Relaxed surfaces of CuGaSiGeAs2P2 (P1)

Miller indices refer to the conventional cell with roughly a = 5.5 Å, b = 5.5 Å, c = 6.6 Å, alpha = 114.2°, beta = 114.8°, gamma = 90.0°. A slab's termination, or an adsorbate's site, needn't be the most stable one. Unless it was free, the lattice is the bulk crystal's, which may come from another functional.

A (01-1) slab (6 As, 3 Cu, 3 Ga, 3 Ge, 6 P and 3 Si atoms), relaxed in r2SCAN with the first 8 atoms held:
24
Lattice="5.4656 0 0 -2.6998 6.0506 0 0 0 27.9833" pbc="T T F"
Cu 2.684 3.566 11.944
P 1.292 1.879 12.445
Ga -0.1 6.04 13.027
P -1.409 4.148 13.619
Si -0.05 2.422 14.19
As 4.031 0.643 14.914
Ge 2.757 4.797 15.466
As 1.349 2.887 16.039
P 0.988 4.244 7.33
Cu 2.554 5.701 7.687
Ga 2.363 2.76 8.458
P 1.378 0.638 8.766
Si 0.061 4.929 9.25
As -1.361 3.182 10.053
Ge -0.011 1.22 10.615
As 1.347 5.374 11.174
Cu 2.736 1.091 16.904
P -1.442 5.414 17.283
Ga -0.063 3.638 17.91
P 4.341 1.629 18.498
Si 2.76 5.819 19.135
Ge 2.306 2.034 19.4
As 0.977 4.405 19.972
As 1.771 0.058 20.708

A (1-10) slab (6 As, 3 Cu, 3 Ga, 3 Ge, 6 P and 3 Si atoms), relaxed in r2SCAN with the first 8 atoms held:
24
Lattice="6.6256 0 0 2.1292 6.2913 0 0 0 23.9536" pbc="T T F"
Cu 6.55 0.028 10.937
P 2.081 4.078 11.032
As 4.356 0.936 11.055
Si 4.211 3.296 11.088
Ga 7.512 3.294 12.93
Ge 3.186 0.075 13.017
As 0.873 0.838 12.956
P 5.254 4.013 12.968
P 4.323 0.808 7.007
As 1.956 4.042 7.049
Cu 3.952 2.917 7.585
Si 8.291 6.237 7.749
Ga 3.228 0.173 8.971
P 0.981 0.894 9.124
Ge 7.618 3.242 9.11
As 5.294 4.012 9.128
P 4.305 0.928 14.916
As 2.134 4.007 14.938
Si 6.42 0.077 14.951
Cu 4.517 3.25 15.039
Ge 6.954 3.08 16.256
Ga 4.967 6.13 16.379
P 0.713 0.835 16.862
As 5.091 3.964 17.378

A (11-1) slab (6 As, 3 Cu, 3 Ga, 3 Ge, 6 P and 3 Si atoms), relaxed in r2SCAN with the first 8 atoms held:
24
Lattice="6.615 0 0 -2.1323 6.3019 0 0 0 23.8929" pbc="T T F"
Si 0.045 0.081 10.936
P 2.171 0.867 10.965
As 4.388 4.019 10.987
Cu 2.199 3.108 11.089
Ga 3.295 0.007 12.866
As 5.618 0.789 12.938
P 1.212 3.935 12.925
Ge -1.029 3.229 12.956
P 4.508 3.934 6.925
As 2.326 0.787 6.973
Si 2.667 3.006 7.563
Cu -1.876 6.066 7.623
Ga 5.491 3.163 8.906
Ge 3.326 0.074 9.049
P 5.574 0.795 9.089
As 1.193 3.937 9.087
Si 2.272 3.186 14.81
P 4.393 4.035 14.847
As 2.086 0.813 14.872
Cu 6.361 0.034 15.143
Ga -0.825 2.901 16.334
Ge 1.742 6.245 16.251
As 1.389 3.9 16.893
P 5.675 0.806 17.261

A (20-3) slab (12 As, 6 Cu, 6 Ga, 6 Ge, 12 P and 6 Si atoms), relaxed in r2SCAN with the first 16 atoms held:
48
Lattice="5.4709 0 0 0.0252 15.3063 0 0 0 23.8712" pbc="T T F"
P 1.226 0.016 10.92
Ga 2.587 5.66 10.922
As 1.232 7.704 10.92
Si 2.518 1.881 10.969
P 1.211 3.733 11.008
Cu 2.746 9.536 10.969
As 1.248 11.376 11.027
Ge 2.601 13.402 11.01
As 3.954 1.991 12.845
P 3.974 9.609 12.844
Ga 5.335 15.254 12.846
Cu 5.468 3.823 12.894
Ge 5.324 7.689 12.935
Si 5.266 11.474 12.894
P 3.959 13.326 12.932
As 3.97 5.662 12.952
P 1.153 15.192 6.661
As 0.989 3.816 6.854
As 1.075 7.647 7.005
P 1.199 11.539 7.105
Ga 2.143 1.812 7.495
Cu 2.246 5.686 7.59
Si 2.053 13.54 7.694
Ge 2.269 9.573 7.777
Cu 0.268 15.204 8.852
Ge 5.378 3.839 8.989
P 3.958 5.724 8.98
Si 5.313 7.533 9
Ga 5.274 11.423 9.025
As 3.983 13.512 9.02
As 4.031 1.751 9.087
P 4.053 9.438 9.156
P 1.272 3.921 14.726
Ge 2.515 1.971 14.834
As 1.259 11.624 14.779
As 1.277 15.158 14.849
Si 2.588 5.794 14.903
P 1.185 7.607 14.879
Ga 2.631 9.488 14.865
Cu 2.99 13.445 15.036
Ga 4.959 3.877 16.195
Si 4.812 15.177 16.16
Cu 4.926 7.736 16.275
Ge 4.822 11.577 16.305
P 3.849 1.816 16.749
As 3.712 5.787 16.942
As 3.723 9.624 17.04
P 3.939 13.48 17.208

A (010) slab (12 As, 6 Cu, 6 Ga, 6 Ge, 12 P and 6 Si atoms), relaxed in r2SCAN with the first 20 atoms held:
48
Lattice="6.615 0 0 -2.153 9.979 0 0 0 28.7903" pbc="T T F"
Ga 3.419 4.64 11.367
Ga -0.965 9.63 11.367
As 4.578 2.555 11.953
As 0.194 7.544 11.953
Cu 0.151 3.052 12.725
Cu 2.382 8.041 12.725
P 1.139 1.106 13.244
P 3.37 6.095 13.244
Ge 3.38 1.528 13.81
Ge -1.004 6.517 13.81
P 0.18 4.564 14.383
P 2.411 9.554 14.383
Si 0.075 0.094 14.974
Si 2.306 5.083 14.974
As 3.348 3.085 15.69
As -1.036 8.074 15.69
Ga 5.671 3.634 16.251
Ga 1.287 8.624 16.251
As 0.214 1.548 16.837
As 2.445 6.538 16.837
As 4.244 9.542 7.284
Cu -0.244 8.954 8.222
Cu 4.757 3.694 8.313
P 1.081 7.163 8.277
P 5.769 1.685 8.384
Ge 1.399 2.714 8.657
Ge 3.322 7.757 8.829
P 4.558 5.635 9.42
P 2.337 0.699 9.59
Si 0.118 6.127 10.028
Si 4.509 1.009 10.146
As 1.101 4.081 10.761
As 3.351 9.021 10.908
Cu 2.415 2.025 17.604
Cu 4.601 7.142 17.669
P -1.023 5.13 18.031
P 3.434 0.083 18.118
Ge 1.16 5.555 18.666
Ge 5.619 0.601 18.774
P 2.439 3.655 19.156
P -1.806 8.651 19.375
Si 4.489 4.355 19.84
Si 0.386 9.099 19.951
Ga 3.727 6.776 20.256
Ga 1.357 2.228 20.62
As 5.455 2.208 20.739
As 1.268 6.951 20.658
As 2.746 0.632 21.714

A (021) slab (12 As, 6 Cu, 6 Ga, 6 Ge, 12 P and 6 Si atoms), relaxed in r2SCAN with the first 16 atoms held:
48
Lattice="5.4656 0 0 0.0647 15.342 0 0 0 23.9131" pbc="T T F"
As 1.265 5.836 10.917
P 1.291 13.475 10.914
Si 5.415 15.302 10.925
As 1.284 1.863 11.041
Ga 5.299 3.84 10.969
P 1.291 9.556 11.029
Ge 5.457 11.512 10.97
Cu 5.383 7.783 11.077
As 3.965 0.111 12.839
P 3.991 7.75 12.837
Si 2.649 9.577 12.847
Ge 2.691 5.788 12.892
Ga 2.599 13.457 12.891
Cu 2.618 2.058 12.999
P 3.991 3.831 12.951
As 4.048 11.481 12.963
As 1.482 13.297 6.713
As 1.501 1.931 6.854
P 1.425 5.741 7.093
P 1.357 9.604 7.056
Cu 0.307 3.862 7.596
Si 0.368 11.539 7.568
Ga 0.395 15.298 7.568
Ge 0.3 7.631 7.703
Ge 2.645 1.932 8.955
P 4.019 3.844 8.966
Si 2.607 5.606 8.975
As 4.013 11.649 9.011
Cu 2.514 13.544 8.995
Ga 2.651 9.606 9.071
P 4.031 15.276 9.097
As 3.951 7.566 9.187
P 1.171 2.039 14.695
Ge 5.443 0.051 14.81
As 1.234 9.772 14.77
Si 5.292 3.892 14.852
As 1.322 5.753 14.926
Ga 5.275 7.686 14.873
P 1.28 13.353 14.861
Cu 5.158 11.706 15.113
Si 3.125 13.304 16.14
Ga 2.922 2.057 16.185
Ge 3.133 9.665 16.303
Cu 3.178 5.967 16.369
As 4.151 15.291 16.844
As 4.238 3.911 16.922
P 4.233 7.835 16.97
P 4.001 11.599 17.17

A (10-1) slab (12 As, 6 Cu, 6 Ga, 6 Ge, 12 P and 6 Si atoms), relaxed in r2SCAN with the first 22 atoms held:
48
Lattice="6.615 0 0 -2.1116 9.9721 0 0 0 28.8005" pbc="T T F"
Ga 5.546 0.66 11.306
Ga 1.183 5.646 11.306
As 1.254 1.098 11.957
As 3.506 6.084 11.957
Cu 4.451 3.996 12.588
Cu 0.088 8.982 12.588
As 0.025 4.651 13.23
As 2.276 9.637 13.23
Ge 1.223 2.625 13.861
Ge 3.474 7.611 13.861
P 3.463 3.094 14.389
P -0.9 8.08 14.389
Si 4.527 1.196 15.031
Si 0.164 6.182 15.031
P 0.039 1.67 15.658
P 2.29 6.656 15.658
Ga 3.414 4.639 16.192
Ga -0.949 9.625 16.192
As 3.485 0.091 16.844
As -0.878 5.077 16.844
Cu 0.067 2.989 17.475
Cu 2.319 7.975 17.475
As 0.38 6.776 7.253
As 2.412 0.826 8.133
Cu 2.259 5.517 8.101
As 4.781 5.758 8.22
Cu 0.233 0.212 8.43
Ge 5.705 3.395 8.778
Ge 0.979 8.536 8.906
P 1.306 4.068 9.534
P 3.301 8.985 9.523
Si 2.391 2.142 10.103
Si 4.544 7.169 10.139
P 4.493 2.698 10.762
P 0.008 7.664 10.843
As 4.494 8.649 18.006
As 2.326 3.659 18.158
Ge -1.058 6.629 18.702
Ge 3.508 1.609 18.79
P 1.203 6.948 19.143
P 5.78 1.924 19.373
Si -1.856 9.945 19.908
Si 2.214 5.137 20.036
Ga -0.223 4.108 20.362
Ga 1.615 8.723 20.514
P 2.348 0.633 20.62
P 4.323 6.104 20.678
As 3.802 8.418 21.547

A (110) slab (8 As, 4 Cu, 4 Ga, 4 Ge, 8 P and 4 Si atoms), relaxed in r2SCAN with the first 16 atoms held:
32
Lattice="6.6419 0 0 -0.0334 7.7335 0 0 0 24.4504" pbc="T T F"
Ga 5.562 1.911 10.208
Si 2.23 3.936 10.21
Ge 5.492 5.865 10.281
Cu 2.126 7.651 10.335
As 3.231 1.933 10.982
P 3.243 5.813 10.977
P 0.046 0.01 11.08
As 0.041 3.899 11.105
Si 6.63 0.055 13.348
Ga 3.286 5.764 13.346
Ge 3.25 1.984 13.419
Cu 6.526 3.771 13.473
P 1.001 1.933 14.115
As 0.955 5.787 14.12
As 4.44 0.019 14.242
P 4.412 3.863 14.218
Ge 1.117 2.235 6.679
Si 4.594 0.261 7.095
Cu 4.436 3.877 7.629
Ga 1.272 6.077 7.729
As 5.506 5.957 7.798
As 2.409 0.422 7.909
P 5.669 2.056 7.854
P 2.253 3.981 7.957
Ga 0.933 1.905 16.541
Si 4.318 3.842 16.493
Ge 0.867 5.7 16.611
Cu 4.204 7.538 16.585
P 2.064 7.632 17.005
As 5.297 1.862 17.358
P 5.317 5.685 17.36
As 2.16 3.821 17.524

A (110) slab (8 As, 4 Cu, 4 Ga, 4 Ge, 8 P and 4 Si atoms), relaxed in r2SCAN with the first 16 atoms held:
32
Lattice="6.6419 0 0 -0.0334 7.7335 0 0 0 24.4504" pbc="T T F"
Ga 5.562 1.911 10.208
Si 2.23 3.936 10.21
Ge 5.492 5.865 10.281
Cu 2.126 7.651 10.335
As 3.231 1.933 10.982
P 3.243 5.813 10.977
P 0.046 0.01 11.08
As 0.041 3.899 11.105
Si 6.63 0.055 13.348
Ga 3.286 5.764 13.346
Ge 3.25 1.984 13.419
Cu 6.526 3.771 13.473
P 1.001 1.933 14.115
As 0.955 5.787 14.12
As 4.44 0.019 14.242
P 4.412 3.863 14.218
Ge 1.114 2.224 6.687
Si 4.594 0.259 7.082
Cu 4.435 3.877 7.629
Ga 1.271 6.071 7.721
As 5.504 5.955 7.8
As 2.411 0.415 7.913
P 5.663 2.053 7.856
P 2.252 3.974 7.956
Ga 0.936 1.87 16.53
Si 4.301 3.827 16.49
Ge 0.847 5.666 16.618
Cu 4.195 7.505 16.582
P 2.045 7.593 17.001
As 5.272 1.822 17.279
P 5.294 5.653 17.35
As 2.146 3.789 17.523

A (1-11) slab (8 As, 4 Cu, 4 Ga, 4 Ge, 8 P and 4 Si atoms), relaxed in r2SCAN with the first 16 atoms held:
32
Lattice="6.6528 0 0 0.0118 7.733 0 0 0 24.4284" pbc="T T F"
As 6.524 0.167 10.203
P 6.539 4.055 10.226
P 3.326 2.095 10.305
As 3.338 5.949 10.337
Ga 1.061 2.156 11.019
Cu 4.426 3.933 10.971
Si 4.33 0.219 11.092
Ge 1.015 5.932 11.089
As 4.264 4.041 13.336
P 4.267 0.196 13.359
P 1.065 5.969 13.438
As 1.065 2.09 13.47
Cu 2.154 0.073 14.104
Ge 5.396 2.073 14.222
Si 2.07 4.093 14.225
Ga 5.453 6.029 14.152
As 2.16 3.885 6.916
As 5.648 2.05 7.069
P 5.712 5.878 7.177
P 2.235 0.048 7.468
Ga 3.473 5.798 7.764
Cu 0.087 0.05 7.865
Ge 3.383 2.012 7.944
Si 0.007 4.015 7.953
P 2.051 4.005 16.484
As 1.927 7.615 16.545
P 5.43 1.977 16.6
As 5.307 5.875 16.611
Ga 3.099 1.932 16.725
Cu 6.519 3.892 16.815
Si 6.372 0.078 17.34
Ge 3.113 5.761 17.805

A (11-2) slab (8 As, 4 Cu, 4 Ga, 4 Ge, 8 P and 4 Si atoms), relaxed in r2SCAN with the first 16 atoms held:
32
Lattice="6.6256 0 0 -0.0422 7.7335 0 0 0 24.4855" pbc="T T F"
P 6.62 0.046 10.219
As 0 3.935 10.216
P 3.167 1.982 10.279
As 3.142 5.836 10.309
Si 2.124 0.103 11.001
Ga 5.425 1.945 10.998
Cu 2.194 3.819 11.124
Ge 5.456 5.899 11.071
As 2.269 0.077 13.361
P 2.221 3.921 13.365
P 5.394 5.857 13.425
As 5.411 1.978 13.454
Si 4.351 3.978 14.146
Ga 1.027 5.82 14.144
Ge 1.099 2.041 14.217
Cu 4.421 7.695 14.27
As 4.314 0.119 6.809
As 0.836 2.047 6.973
P 4.266 3.907 7.026
P 0.785 5.847 7.173
Ga 3.115 5.869 7.783
Cu 6.469 0.026 7.927
Ge 3.163 1.99 7.896
Si 6.378 3.977 7.87
As 4.425 3.88 16.514
P 1.067 1.834 16.615
As 1.184 5.776 16.631
P 4.516 7.478 16.556
Ga 3.394 1.707 16.688
Cu 0.08 3.765 16.877
Si 0.008 7.676 17.201
Ge 3.367 5.758 17.848

A (11-2) slab (8 As, 4 Cu, 4 Ga, 4 Ge, 8 P and 4 Si atoms), relaxed in r2SCAN with the first 16 atoms held:
32
Lattice="6.6256 0 0 -0.0422 7.7335 0 0 0 24.4855" pbc="T T F"
P 6.62 0.046 10.219
As 0 3.935 10.216
P 3.167 1.982 10.279
As 3.142 5.836 10.309
Si 2.124 0.103 11.001
Ga 5.425 1.945 10.998
Cu 2.194 3.819 11.124
Ge 5.456 5.899 11.071
As 2.269 0.077 13.361
P 2.221 3.921 13.365
P 5.394 5.857 13.425
As 5.411 1.978 13.454
Si 4.351 3.978 14.146
Ga 1.027 5.82 14.144
Ge 1.099 2.041 14.217
Cu 4.421 7.695 14.27
As 4.319 0.104 6.877
As 0.852 2.003 7.001
P 4.283 3.884 7.016
P 0.803 5.845 7.328
Ga 3.153 5.839 7.786
Cu 6.497 0.012 7.95
Ge 3.166 1.986 7.898
Si 6.394 3.927 7.855
As 4.428 3.891 16.515
P 1.067 1.838 16.611
As 1.18 5.785 16.626
P 4.52 7.492 16.554
Ga 3.394 1.718 16.696
Cu 0.085 3.771 16.878
Si 0.01 7.686 17.233
Ge 3.365 5.772 17.838

A (-111) slab (8 As, 4 Cu, 4 Ga, 4 Ge, 8 P and 4 Si atoms), relaxed in r2SCAN with the first 16 atoms held:
32
Lattice="6.615 0 0 0.0207 7.7329 0 0 0 24.5045" pbc="T T F"
Cu 4.451 0.055 10.221
Ga 1.183 2.144 10.27
Si 4.548 4.074 10.345
Ge 1.243 5.92 10.341
P 3.484 5.951 11.047
As 0.025 0.156 11.133
As 3.506 2.072 11.051
P 0.059 4.045 11.131
Cu 0.088 3.919 13.372
Ga 3.435 6.008 13.421
Si 0.164 0.205 13.496
Ge 3.474 2.052 13.492
P 5.715 2.082 14.198
As 5.758 5.936 14.202
P 2.29 0.176 14.282
As 2.276 4.021 14.284
Ge 5.591 2.251 6.699
Si 2.225 0.391 7.287
Cu 2.187 4.012 7.619
As 1.222 6.105 7.838
Ga 5.434 6.317 7.844
P 1.061 2.16 7.889
P 4.327 0.577 7.961
As 4.465 4.123 7.981
Cu 2.423 0.011 16.573
Ga 5.747 2.081 16.633
Si 2.508 4.053 16.637
Ge 5.757 5.955 16.674
P 1.411 5.879 17.43
As 1.51 2.08 17.487
P 4.623 4.045 17.48
As 4.586 0.158 17.687

A (-111) slab (8 As, 4 Cu, 4 Ga, 4 Ge, 8 P and 4 Si atoms), relaxed in r2SCAN with the first 16 atoms held:
32
Lattice="6.615 0 0 0.0207 7.7329 0 0 0 24.5045" pbc="T T F"
Cu 4.451 0.055 10.221
Ga 1.183 2.144 10.27
Si 4.548 4.074 10.345
Ge 1.243 5.92 10.341
P 3.484 5.951 11.047
As 0.025 0.156 11.133
As 3.506 2.072 11.051
P 0.059 4.045 11.131
Cu 0.088 3.919 13.372
Ga 3.435 6.008 13.421
Si 0.164 0.205 13.496
Ge 3.474 2.052 13.492
P 5.715 2.082 14.198
As 5.758 5.936 14.202
P 2.29 0.176 14.282
As 2.276 4.021 14.284
Ge 5.597 2.232 6.708
Si 2.226 0.381 7.251
Cu 2.184 4.004 7.623
As 1.226 6.098 7.844
Ga 5.438 6.301 7.826
P 1.067 2.146 7.895
P 4.329 0.558 7.961
As 4.464 4.108 7.98
Ga 5.711 2.077 16.621
Si 2.504 4.06 16.643
Cu 2.442 7.729 16.552
Ge 5.78 5.918 16.675
As 1.492 2.04 17.323
P 1.426 5.882 17.404
P 4.617 4.027 17.486
As 4.607 0.113 17.617

A (10-2) slab (16 As, 8 Cu, 8 Ga, 8 Ge, 16 P and 8 Si atoms), relaxed in r2SCAN with the first 22 atoms held:
64
Lattice="10.1562 0 0 2.9337 10.5412 0 0 0 26.1844" pbc="T T F"
As 2.086 0.976 11.281
As 3.553 6.247 11.281
Cu 10.092 0.02 11.586
Cu 11.559 5.291 11.586
As 8.758 1.963 11.899
As 10.225 7.234 11.899
Ga 6.465 1.195 12.302
Ga 7.932 6.465 12.302
P 5.029 3.023 12.766
P 6.496 8.293 12.766
Si 2.922 2.252 13.092
Si 4.389 7.522 13.092
P 1.498 3.99 13.411
P 2.965 9.26 13.411
Ge 9.495 3.189 13.877
Ge 10.962 8.459 13.877
As 7.947 5.024 14.292
As 9.414 10.295 14.292
Cu 5.797 4.068 14.597
Cu 7.264 9.339 14.597
As 2.996 0.74 14.91
As 4.463 6.011 14.91
P 1.448 1.214 7.454
Si 3.4 0.145 7.826
P 3.153 5.731 7.753
As 9.615 7.561 8.022
As 7.771 2.141 8.122
Ge 9.59 0.582 8.453
Cu 5.468 1.104 8.504
As 4.177 3.728 8.625
Ge 11.165 5.796 8.554
As 5.957 8.529 8.789
Cu 7.606 6.85 8.96
Ga 3.717 7.567 9.239
Ga 2.167 2.498 9.338
P 12.324 9.319 9.796
P 10.658 4.064 9.886
Si 8.5 3.373 10.028
Si 10.14 8.685 10.027
P 7.223 5.209 10.377
P 8.728 10.475 10.387
Ge 5.051 4.415 10.838
Ge 6.58 9.658 10.895
Ga 3.628 10.484 15.323
Ga 2.205 5.226 15.382
P 9.438 1.767 15.746
P 10.869 7.031 15.777
Si 7.344 0.917 16.175
Si 8.808 6.133 16.217
P 5.927 2.654 16.296
P 7.305 7.872 16.41
Ge 3.743 2.115 16.846
Ge 5.091 7.206 16.932
Cu 11.437 8.61 17.199
As 3.553 9.145 17.441
As 2.707 4.215 17.605
Cu 10.214 2.661 17.657
Ga 6.596 4.294 17.767
Ga 7.952 9.643 17.753
As 8.942 4.78 18.147
As 10.225 10.331 18.203
Si 1.303 0.735 18.297
P 4.645 5.426 18.461
P 3.518 0.681 18.665
